Relaxed structures: F-43m BeTe(100) on P42/mnm MgF2(100)

6 cells of BeTe(100) on 7 of MgF2(100), with [010] along [01-1]; the film is strained by +5.0% and −3.2% in the plane and −0.4% along its normal. The learned potential PET-MAD placed the film on the substrate, for up to three pairs of terminations. DFT then relaxed up to 6 Å on each side of the interface, with the rest of the substrate held and the rest of the film rigid, and the same atoms of each slab alone.

The strained slab of F-43m BeTe(100) alone (42 Be and 42 Te atoms), relaxed in r2SCAN+rVV10:
84
Lattice="3.0267 4.5863 0 -15.1333 9.1727 0 0 0 30.24" pbc="T T F"
Be 0.261 2.328 6.575
Te -4.242 3.257 6.603
Te -0.3 4.451 6.601
Be -4.784 5.386 6.577
Te -9.287 6.315 6.604
Te -5.343 7.509 6.601
Be -9.829 8.443 6.574
Te -14.332 9.371 6.603
Te -10.388 10.567 6.602
Be -2.271 3.852 8.062
Be 1.763 4.618 8.059
Be -7.315 6.911 8.062
Be -3.28 7.675 8.059
Be -12.36 9.967 8.062
Be -8.325 10.734 8.059
Te -1.757 1.944 9.506
Te -6.802 5.002 9.505
Te -2.788 5.76 9.505
Te -11.846 8.06 9.505
Te -7.832 8.818 9.505
Te -12.876 11.875 9.505
Be 0.25 2.322 10.879
Be -4.796 5.38 10.879
Be -0.759 6.144 10.871
Be -9.839 8.438 10.879
Be -5.804 9.202 10.871
Be -10.848 12.26 10.871
Te -4.293 3.468 12.301
Te -0.257 4.232 12.301
Te -9.337 6.526 12.301
Te -5.302 7.29 12.301
Te -14.382 9.583 12.301
Te -10.346 10.348 12.301
Be -2.276 3.849 13.685
Be 1.759 4.613 13.685
Be -7.321 6.907 13.685
Be -3.285 7.671 13.685
Be -12.365 9.964 13.685
Be -8.329 10.729 13.685
Te -1.771 1.939 15.112
Te -6.815 4.997 15.112
Te -2.779 5.761 15.112
Te -11.859 8.055 15.112
Te -7.824 8.819 15.112
Te -12.868 11.876 15.112
Be 0.246 2.32 16.496
Be -4.798 5.378 16.496
Be -0.763 6.142 16.496
Be -9.843 8.435 16.496
Be -5.807 9.2 16.496
Be -10.852 12.257 16.496
Te -4.293 3.468 17.923
Te -0.257 4.232 17.923
Te -9.337 6.526 17.923
Te -5.302 7.29 17.923
Te -14.382 9.583 17.923
Te -10.346 10.348 17.923
Be -2.276 3.849 19.307
Be 1.759 4.613 19.307
Be -7.321 6.907 19.307
Be -3.285 7.671 19.307
Be -12.365 9.964 19.307
Be -8.329 10.729 19.307
Te -1.772 1.949 20.73
Te -6.816 5.006 20.73
Te -2.775 5.751 20.729
Te -11.861 8.064 20.73
Te -7.819 8.809 20.729
Te -12.864 11.866 20.729
Be 0.247 2.323 22.142
Be -4.798 5.38 22.142
Be -9.842 8.438 22.142
Be -0.761 6.138 22.152
Be -5.805 9.195 22.152
Be -10.85 12.253 22.152
Be -2.277 3.851 23.446
Be -7.321 6.908 23.446
Be -12.366 9.966 23.446
Te -4.459 3.427 23.626
Te -0.092 4.268 23.631
Te -9.504 6.484 23.626
Te -5.137 7.325 23.631
Te -14.548 9.542 23.626
Te -10.181 10.383 23.631

The interface (42 Be, 112 F, 56 Mg and 42 Te atoms), relaxed in r2SCAN+rVV10:
252
Lattice="3.0267 4.5863 0 -15.1333 9.1727 0 0 0 56" pbc="T T F"
F -0.001 1.638 7.449
F -9.081 6.224 7.449
F -6.054 6.224 7.449
F -3.028 6.224 7.449
F -0.001 6.224 7.449
F -12.108 10.811 7.449
F -9.081 10.811 7.449
Mg -1.514 2.237 8.431
Mg -10.594 6.823 8.431
Mg -7.567 6.823 8.431
Mg -4.541 6.823 8.431
Mg -1.514 6.823 8.431
Mg -13.621 11.409 8.431
Mg -10.594 11.409 8.431
F -3.027 3.308 9.278
F 0 3.308 9.278
F -12.107 7.894 9.278
F -9.08 7.894 9.278
F -6.054 7.894 9.278
F -3.027 7.894 9.278
F -12.107 12.48 9.278
F -1.514 0.953 9.891
F -7.567 5.539 9.891
F -4.541 5.539 9.891
F -1.514 5.539 9.891
F -13.621 10.126 9.891
F -10.594 10.126 9.891
F -7.567 10.126 9.891
Mg -0.001 0.003 10.769
Mg -6.054 4.589 10.769
Mg -3.027 4.589 10.769
Mg -0.001 4.589 10.769
Mg -12.107 9.176 10.769
Mg -9.081 9.176 10.769
Mg -6.054 9.176 10.769
F -4.54 3.659 11.657
F -1.514 3.659 11.657
F 1.513 3.659 11.657
F -10.594 8.246 11.657
F -7.567 8.246 11.657
F -4.54 8.246 11.657
F -10.594 12.832 11.657
F 0 1.375 12.178
F -9.08 5.961 12.178
F -6.053 5.961 12.178
F -3.027 5.961 12.178
F 0 5.961 12.178
F -12.107 10.547 12.178
F -9.08 10.547 12.178
Mg -1.513 2.293 13.079
Mg 1.513 2.293 13.079
Mg -10.593 6.88 13.079
Mg -7.567 6.88 13.079
Mg -4.54 6.88 13.079
Mg -1.513 6.879 13.079
Mg -10.593 11.466 13.079
F -3.027 3.198 13.984
F 0 3.198 13.984
F -12.107 7.784 13.984
F -9.08 7.784 13.984
F -6.053 7.784 13.984
F -3.027 7.784 13.984
F -12.107 12.371 13.984
F -7.567 5.491 14.467
F -4.54 5.491 14.467
F -1.513 5.491 14.467
F 1.513 5.491 14.467
F -13.62 10.078 14.467
F -10.593 10.078 14.467
F -7.567 10.078 14.467
Mg 0 0 15.372
Mg -6.053 4.586 15.372
Mg -3.027 4.586 15.372
Mg 0 4.586 15.372
Mg -12.107 9.173 15.372
Mg -9.08 9.173 15.372
Mg -6.053 9.173 15.372
F -4.54 3.682 16.277
F -1.513 3.681 16.277
F 1.513 3.681 16.277
F -13.62 8.268 16.277
F -10.593 8.268 16.277
F -7.567 8.268 16.277
F -4.54 8.268 16.277
F 0 1.388 16.76
F -9.08 5.975 16.76
F -6.053 5.975 16.76
F -3.027 5.975 16.76
F 0 5.975 16.76
F -12.107 10.561 16.76
F -9.08 10.561 16.76
Mg -1.513 2.293 17.665
Mg 1.513 2.293 17.665
Mg -10.593 6.88 17.665
Mg -7.567 6.88 17.665
Mg -4.54 6.88 17.665
Mg -1.513 6.879 17.665
Mg -10.593 11.466 17.665
F -3.027 3.198 18.57
F 0 3.198 18.57
F -12.107 7.784 18.57
F -9.08 7.784 18.57
F -6.053 7.784 18.57
F -3.027 7.784 18.57
F -12.107 12.371 18.57
F -7.567 5.491 19.053
F -4.54 5.491 19.053
F -1.513 5.491 19.053
F 1.513 5.491 19.053
F -13.62 10.078 19.053
F -10.593 10.078 19.053
F -7.567 10.078 19.053
Mg 0 0 19.958
Mg -6.053 4.586 19.958
Mg -3.027 4.586 19.958
Mg 0 4.586 19.958
Mg -12.107 9.173 19.958
Mg -9.08 9.173 19.958
Mg -6.053 9.173 19.958
F -4.541 3.663 20.857
F -1.514 3.662 20.854
F 1.514 3.663 20.852
F -10.595 8.248 20.851
F -7.567 8.249 20.852
F -4.538 8.248 20.853
F -10.593 12.837 20.855
F -0.001 1.362 21.391
F -9.083 5.947 21.392
F -3.023 5.949 21.393
F -0.003 5.947 21.395
F -6.053 5.951 21.387
F -12.106 10.538 21.39
F -9.081 10.535 21.393
Mg -1.515 2.3 22.281
Mg 1.513 2.301 22.275
Mg -10.596 6.886 22.277
Mg -7.567 6.886 22.277
Mg -4.538 6.884 22.276
Mg -1.514 6.885 22.285
Mg -10.593 11.478 22.278
F -3.031 3.258 23.141
F 0.002 3.258 23.134
F -12.105 7.848 23.143
F -9.087 7.848 23.124
F -6.048 7.844 23.129
F -12.108 12.432 23.14
F -3.027 7.839 23.152
F -1.516 1.019 23.77
F -7.568 5.604 23.763
F -4.54 5.605 23.766
F -1.514 5.616 23.795
F -13.621 10.205 23.776
F -10.594 10.197 23.764
F -7.568 10.21 23.79
Mg -6.055 4.538 24.612
Mg -3.027 4.525 24.616
Mg -0.003 4.522 24.61
Mg -12.103 9.129 24.609
Mg -9.087 9.114 24.593
Mg -6.054 9.113 24.599
Mg -12.109 13.709 24.605
F -1.513 3.834 25.529
F -7.577 8.401 25.487
F -13.616 8.48 25.547
F -4.543 3.935 25.59
F 1.514 3.907 25.572
F -10.592 8.515 25.581
F -4.543 8.505 25.577
Te -1.663 6.038 28.498
Te -6.646 8.951 28.529
Te -11.753 12.096 28.497
Be -3.118 5.695 30.219
Be -0.177 6.252 30.215
Be -8.142 8.748 30.233
Be -13.206 11.799 30.227
Be -10.279 12.352 30.215
Be -5.204 9.305 30.254
Te -3.152 3.678 31.545
Te 0.871 4.44 31.455
Te -4.159 7.495 31.479
Te -13.252 9.782 31.545
Te -9.209 10.554 31.455
Te -8.201 6.737 31.561
Be -0.154 0.259 32.902
Be -5.188 3.317 32.91
Be -1.12 4.033 32.905
Be -10.241 6.377 32.907
Be -6.163 7.091 32.914
Be -11.212 10.144 32.899
Te -0.636 2.145 34.342
Te -5.679 5.203 34.347
Te -1.642 5.967 34.321
Te -10.726 8.263 34.343
Te -6.69 9.028 34.322
Te -11.736 12.081 34.315
Be -2.654 1.764 35.706
Be 1.381 2.528 35.706
Be -7.698 4.821 35.706
Be -3.663 5.586 35.706
Be -12.743 7.879 35.706
Be -8.707 8.643 35.706
Te -3.157 3.676 37.133
Te 0.878 4.44 37.133
Te -8.202 6.733 37.133
Te -4.166 7.498 37.133
Te -13.246 9.791 37.133
Te -9.211 10.555 37.133
Be -0.132 0.235 38.517
Be -5.176 3.292 38.517
Be -1.141 4.057 38.517
Be -10.221 6.35 38.517
Be -6.185 7.114 38.517
Be -11.23 10.172 38.517
Te -0.635 2.147 39.944
Te -5.68 5.205 39.944
Te -1.644 5.969 39.944
Te -10.724 8.262 39.944
Te -6.688 9.027 39.944
Te -11.733 12.084 39.944
Be -2.654 1.764 41.328
Be 1.381 2.528 41.328
Be -7.698 4.821 41.328
Be -3.663 5.586 41.328
Be -12.743 7.879 41.328
Be -8.707 8.643 41.328
Te -3.157 3.676 42.755
Te 0.878 4.44 42.755
Te -8.202 6.733 42.755
Te -4.166 7.498 42.755
Te -13.246 9.791 42.755
Te -9.211 10.555 42.755
Be -0.101 0.227 44.127
Be -5.146 3.284 44.127
Be -1.172 4.068 44.127
Be -10.19 6.342 44.127
Be -6.216 7.126 44.127
Be -11.261 10.183 44.127
Te -0.638 2.147 45.532
Te -5.682 5.204 45.532
Te -10.726 8.262 45.532
Te -1.647 5.969 45.614
Te -6.691 9.027 45.614
Te -11.735 12.084 45.614
Be 1.244 3.044 46.785
Be 0.508 5.827 46.788
Be -3.8 6.102 46.785
Be -4.537 8.884 46.788
Be -8.844 9.159 46.785
Be -9.581 11.942 46.788
Te 0.879 4.434 48.551
Te -4.166 7.491 48.551
Te -9.21 10.549 48.551

The strained slab of F-43m BeTe(100) alone (42 Be and 42 Te atoms), relaxed in r2SCAN+rVV10:
84
Lattice="3.0267 4.5863 0 -15.1333 9.1727 0 0 0 33.6" pbc="T T F"
Te -1.647 5.974 6.775
Te -6.69 9.032 6.775
Te -11.736 12.089 6.774
Be -3.108 5.697 8.498
Be -0.186 6.248 8.498
Be -8.152 8.756 8.498
Be -5.229 9.306 8.498
Be -13.197 11.812 8.497
Be -10.275 12.363 8.498
Te 0.875 4.443 9.731
Te -4.168 7.502 9.731
Te -9.213 10.559 9.731
Te -3.159 3.679 9.817
Te -8.204 6.738 9.816
Te -13.249 9.794 9.816
Be -0.152 0.263 11.173
Be -5.196 3.322 11.173
Be -1.123 4.036 11.173
Be -10.24 6.379 11.172
Be -6.168 7.095 11.173
Be -11.212 10.151 11.172
Te -0.638 2.149 12.607
Te -5.682 5.208 12.607
Te -1.647 5.972 12.583
Te -10.727 8.265 12.607
Te -6.691 9.03 12.583
Te -11.736 12.086 12.583
Be -2.656 1.766 13.969
Be 1.38 2.53 13.969
Be -7.7 4.823 13.969
Be -3.665 5.588 13.969
Be -12.745 7.881 13.969
Be -8.709 8.645 13.969
Te -3.159 3.678 15.396
Te 0.876 4.442 15.396
Te -8.203 6.735 15.396
Te -4.168 7.5 15.396
Te -13.248 9.793 15.396
Te -9.212 10.557 15.396
Be -0.134 0.237 16.779
Be -5.178 3.295 16.779
Be -1.142 4.059 16.779
Be -10.222 6.352 16.779
Be -6.187 7.117 16.779
Be -11.231 10.174 16.779
Te -0.637 2.149 18.206
Te -5.681 5.207 18.206
Te -1.646 5.971 18.206
Te -10.726 8.264 18.206
Te -6.69 9.029 18.206
Te -11.735 12.086 18.206
Be -2.656 1.766 19.59
Be 1.38 2.53 19.59
Be -7.7 4.823 19.59
Be -3.665 5.588 19.59
Be -12.745 7.881 19.59
Be -8.709 8.645 19.59
Te -3.159 3.678 21.017
Te 0.876 4.442 21.017
Te -8.203 6.735 21.017
Te -4.168 7.5 21.017
Te -13.248 9.793 21.017
Te -9.212 10.557 21.017
Be -0.103 0.229 22.39
Be -5.147 3.286 22.39
Be -1.174 4.07 22.39
Be -10.192 6.344 22.39
Be -6.218 7.128 22.39
Be -11.263 10.185 22.39
Te -0.639 2.149 23.794
Te -5.684 5.206 23.794
Te -10.728 8.264 23.794
Te -1.648 5.971 23.876
Te -6.693 9.029 23.876
Te -11.737 12.086 23.876
Be 1.243 3.046 25.047
Be 0.506 5.829 25.05
Be -3.802 6.104 25.047
Be -4.538 8.886 25.05
Be -8.846 9.162 25.047
Be -9.583 11.944 25.05
Te 0.877 4.436 26.813
Te -4.167 7.494 26.813
Te -9.212 10.551 26.813
